Relaxed point defects in Ca14Ti13O39H2 (Pm)

Each is one defect in a periodic cell, named by the atoms that it adds and removes. Nearby atoms may have rearranged, and its site needn't be the most stable one. Unless it was free, the lattice is the bulk crystal's, which may come from another functional.

One Ti vacancy (Ca56H8O156Ti51), relaxed in r2SCAN+U:
271
Lattice="-0.0164 0 10.9307 -10.7715 0 16.3746 0 -26.8547 0" pbc="T T T"
O -0.491 -23.072 2.409
O -0.418 -11.626 2.395
O -0.491 -3.825 2.402
Ti -0.076 -24.925 2.517
Ti -0.057 -21.116 2.507
O -0.357 -15.47 2.473
Ti -0.015 -9.434 2.522
Ti -0.074 -5.661 2.507
Ti -0.054 -1.873 2.508
Ti -0.098 -17.293 2.551
O -1.663 -17.667 3.642
O -1.617 -9.27 3.603
O -1.625 -25.276 3.664
O -1.634 -20.846 3.665
O -1.609 -6.049 3.657
O -1.627 -1.604 3.653
Ca -0.111 -26.847 5.014
Ca -0.122 -19.222 5.01
Ca -0.112 -7.613 5.026
O -2.359 -23.057 5.146
O -2.301 -15.462 5.084
O -2.328 -11.403 5.099
O -2.344 -3.823 5.129
Ti -2.753 -24.932 5.244
Ti -2.778 -21.075 5.236
Ti -2.765 -5.76 5.232
Ti -2.754 -1.91 5.235
Ti -2.757 -17.187 5.258
Ti -2.752 -9.661 5.25
O -3.161 -7.628 5.336
O -3.193 -19.239 5.374
Ca -0.071 -15.569 5.446
O -3.178 -0.014 5.353
Ca -0.042 -23.046 5.463
Ca -0.1 -11.285 5.474
Ca -0.031 -3.805 5.465
O -1.197 -25.269 6.397
O -1.193 -20.814 6.404
O -1.189 -17.562 6.412
O -1.172 -9.294 6.387
O -1.187 -6.046 6.399
O -1.19 -1.603 6.389
O -3.892 -24.645 6.83
O -3.896 -21.441 6.839
O -3.909 -16.937 6.828
O -3.88 -9.88 6.824
O -3.879 -5.43 6.832
O -3.888 -2.232 6.821
Ca -2.711 -19.24 7.742
Ca -2.702 -7.614 7.724
Ca -2.712 0.001 7.738
O -0.508 -23.046 7.867
O -0.412 -15.193 7.862
O -0.425 -11.659 7.88
O -0.5 -3.824 7.867
Ti -0.075 -24.956 7.983
Ti -0.086 -21.179 7.976
Ti -0.043 -17.404 8.019
Ti -0.042 -9.454 8.002
Ti -0.084 -5.672 7.974
Ti -0.067 -1.887 7.973
O -5.028 -19.173 8.09
O -5.019 -7.678 8.072
O -5.029 -0.01 8.072
Ca -2.825 -23.039 8.206
Ca -2.681 -15.545 8.248
Ca -2.705 -11.336 8.227
Ca -2.816 -3.812 8.208
O -3.588 -13.449 8.316
O -1.631 -25.275 9.122
O -1.631 -20.826 9.123
O -1.658 -17.607 9.079
O -1.64 -9.258 9.071
O -1.621 -6.049 9.122
O -1.632 -1.602 9.116
O -4.336 -21.442 9.548
O -4.341 -16.899 9.538
O -4.341 -9.919 9.536
O -4.326 -2.23 9.545
O -4.335 -24.65 9.552
H -6.077 -13.409 9.622
O -4.326 -5.434 9.552
Ca -5.513 -19.213 10.486
Ca -0.122 -19.242 10.518
Ca -5.486 -7.635 10.475
Ca -0.12 -7.614 10.49
Ca -5.495 0.001 10.471
Ca -0.119 0.002 10.487
O -2.364 -23.062 10.587
O -2.238 -15.462 10.628
O -2.305 -11.403 10.576
O -2.352 -3.822 10.592
Ti -2.757 -24.932 10.709
Ti -2.791 -21.08 10.698
Ti -2.722 -17.18 10.745
Ti -2.744 -9.67 10.726
Ti -2.774 -5.765 10.701
Ti -2.763 -1.913 10.701
O -3.199 -19.246 10.803
Ca -5.649 -15.452 10.832
O -3.169 -7.628 10.814
O -3.185 -0.015 10.811
Ca -5.397 -23.042 10.929
Ca -0.05 -23.035 10.944
Ca -5.577 -11.412 10.857
Ca -0.057 -11.354 10.935
Ca -5.4 -3.813 10.921
Ca -0.04 -3.804 10.931
H -5.163 -13.439 11.627
O -6.573 -17.528 11.834
O -6.56 -9.312 11.832
O -6.571 -1.607 11.845
O -6.575 -25.27 11.853
O -1.208 -25.276 11.858
O -1.211 -20.854 11.856
O -6.565 -20.824 11.855
O -1.203 -17.655 11.868
O -1.167 -9.293 11.854
O -6.566 -6.057 11.853
O -1.193 -6.045 11.864
O -1.2 -1.607 11.853
O -3.893 -24.642 12.294
O -3.896 -21.446 12.298
O -3.887 -16.967 12.301
O -3.882 -9.889 12.294
O -3.887 -5.424 12.298
O -3.895 -2.231 12.286
Ca -2.712 -26.852 13.199
Ca -8.07 -19.229 13.199
Ca -2.709 -19.249 13.189
Ca -8.071 -7.616 13.186
Ca -2.706 -7.616 13.196
Ca -8.086 0 13.193
O -5.874 -23.041 13.327
O -5.859 -15.234 13.263
O -5.828 -11.626 13.268
O -5.873 -3.833 13.321
Ti -5.453 -24.955 13.437
Ti -5.47 -21.163 13.425
Ti -5.405 -17.335 13.429
O -8.841 -13.429 13.442
Ti -5.299 -13.439 13.449
Ti -5.401 -9.507 13.428
Ti -5.465 -5.686 13.425
Ti -5.447 -1.89 13.428
O -5.044 -19.182 13.522
O -5.026 -7.678 13.524
O -5.029 -0.01 13.541
Ca -8.193 -23.048 13.664
Ca -2.816 -23.027 13.678
Ca -8.109 -15.573 13.702
Ca -2.645 -15.493 13.676
Ca -2.688 -11.364 13.682
Ca -8.083 -11.296 13.662
Ca -8.189 -3.806 13.66
Ca -2.822 -3.808 13.672
O -3.598 -13.436 13.764
O -7.007 -9.278 14.536
O -7.014 -25.271 14.574
O -7.007 -20.819 14.574
O -7.014 -17.565 14.552
O -7 -6.055 14.576
O -7.014 -1.606 14.569
O -9.71 -24.636 15.007
O -4.339 -24.646 15.021
O -9.707 -21.46 15.003
O -4.34 -21.427 15.019
O -9.778 -17.009 15.039
O -4.369 -16.945 15.006
O -4.357 -9.905 15
O -9.746 -9.838 15.003
O -9.705 -5.417 15.006
O -4.333 -5.434 15.016
O -9.704 -2.231 14.999
O -4.333 -2.231 15.012
H -6.01 -13.435 15.112
Ca -5.519 -19.217 15.932
Ca -5.496 -7.631 15.932
Ca -5.505 0.002 15.939
O -7.711 -23.056 16.043
O -7.831 -11.405 16.023
O -7.718 -3.822 16.044
O -7.881 -15.452 16.074
Ti -8.141 -24.932 16.165
Ti -8.161 -21.111 16.164
Ti -8.153 -17.243 16.209
Ti -8.129 -9.624 16.176
Ti -8.155 -5.749 16.158
Ti -8.143 -1.914 16.156
O -8.555 -19.26 16.253
Ca -5.598 -15.471 16.34
Ca -5.562 -11.412 16.325
O -8.557 -7.616 16.267
O -8.558 -0.012 16.261
Ca -5.402 -23.035 16.395
Ca -5.408 -3.814 16.388
Ca -10.746 -15.436 16.503
H -5.177 -13.44 17.112
O -6.587 -25.267 17.316
O -6.581 -20.81 17.319
O -6.563 -17.569 17.301
H -8.46 -13.275 17.339
O -6.561 -9.298 17.295
O -6.574 -6.058 17.318
O -6.582 -1.609 17.309
O -9.273 -24.65 17.742
O -9.276 -21.482 17.733
O -9.267 -5.406 17.748
O -9.277 -2.231 17.736
O -9.253 -17.086 17.787
O -9.271 -9.854 17.756
O -8.823 -13.34 18.236
Ca -8.067 -7.618 18.65
Ca -8.1 -26.85 18.656
Ca -8.116 -19.203 18.669
O -5.831 -11.621 18.734
O -5.892 -23.036 18.791
O -5.911 -15.224 18.754
H -10.596 -12.396 18.78
O -5.881 -3.834 18.787
Ti -5.466 -24.95 18.903
Ti -5.483 -21.152 18.897
Ti -5.436 -17.329 18.916
Ti -5.312 -13.439 18.921
Ti -5.416 -9.508 18.901
Ti -5.472 -5.689 18.893
Ti -5.456 -1.89 18.893
O -10.422 -19.295 18.984
O -10.393 -7.637 18.984
O -10.414 -0.017 18.994
Ca -8.211 -23.047 19.134
Ca -8.258 -15.418 19.094
Ca -8.112 -11.339 19.132
Ca -8.197 -3.802 19.128
O -7.026 -25.27 20.041
O -7.025 -20.808 20.043
O -7.02 -17.569 20.027
O -7.011 -9.283 20.004
O -7.01 -6.054 20.043
O -7.026 -1.606 20.034
O -9.715 -24.651 20.477
O -9.707 -21.481 20.477
O -9.779 -17.168 20.524
O -9.746 -9.828 20.459
O -9.712 -5.413 20.472
O -9.711 -2.232 20.467
O -7.96 -15.445 21.444
O -7.721 -23.06 21.521
O -7.861 -11.407 21.478
O -7.727 -3.822 21.516
Ti -8.148 -24.934 21.631
Ti -8.178 -21.109 21.625
Ti -8.178 -17.238 21.622
Ti -8.149 -9.627 21.635
Ti -8.163 -5.749 21.621
Ti -8.152 -1.913 21.622
O -8.565 -7.616 21.734
O -8.567 -0.014 21.737
O -8.557 -19.268 21.762
H -10.687 -13.42 22.449
O -9.286 -24.642 23.211
O -9.289 -21.465 23.217
O -9.3 -17.022 23.249
O -9.302 -9.855 23.216
O -9.278 -5.413 23.215
O -9.286 -2.231 23.205
Ti -10.588 -13.431 24.351
O -10.417 -19.219 24.478
O -10.414 -7.646 24.454
O -10.418 -0.008 24.462
H -10.769 -13.423 26.247
